Relaxed surfaces of CsRbY2Ti3O10 (P-1)

Miller indices refer to the conventional cell with roughly a = 16.3 Å, b = 5.4 Å, c = 5.5 Å, alpha = 90.0°, beta = 100.2°, gamma = 90.0°. A slab's termination, or an adsorbate's site, needn't be the most stable one. Unless it was free, the lattice is the bulk crystal's, which may come from another functional.

A (100) slab (2 Cs, 20 O, 2 Rb, 6 Ti and 4 Y atoms), relaxed in r2SCAN:
34
Lattice="5.3614 0 0 -0.0024 5.458 0 0 0 29.7964" pbc="T T F"
Cs 5.166 5.383 8.131
Rb 2.725 2.618 8.541
O 0.13 2.658 9.058
O 2.41 5.348 9.063
Ti 5.275 2.616 10.782
Ti 2.656 5.34 10.785
O 4.233 0.934 10.881
O 3.704 3.667 10.925
O 1.472 1.373 11.438
O 1.107 4.093 11.446
Y 0.011 0.115 12.78
Y 2.552 2.85 12.805
O 4.743 2.359 13.091
O 3.179 5.111 13.092
O 1.524 1.428 14.42
O 1.034 4.153 14.4
Ti 5.298 2.549 14.898
Ti 2.616 5.278 14.898
O 4.2 0.944 15.396
O 3.71 3.669 15.376
O 0.492 2.738 16.705
O 2.053 5.445 16.705
Y 2.683 2.247 16.991
Y 5.224 4.982 17.016
O 4.128 1.004 18.35
O 3.762 3.724 18.358
O 1.53 1.43 18.871
O 1.002 4.163 18.915
Ti 5.321 2.481 19.014
Ti 2.576 5.215 19.012
O 5.104 2.439 20.739
O 2.822 5.207 20.733
Rb 2.51 2.479 21.255
Cs 0.066 5.172 21.665
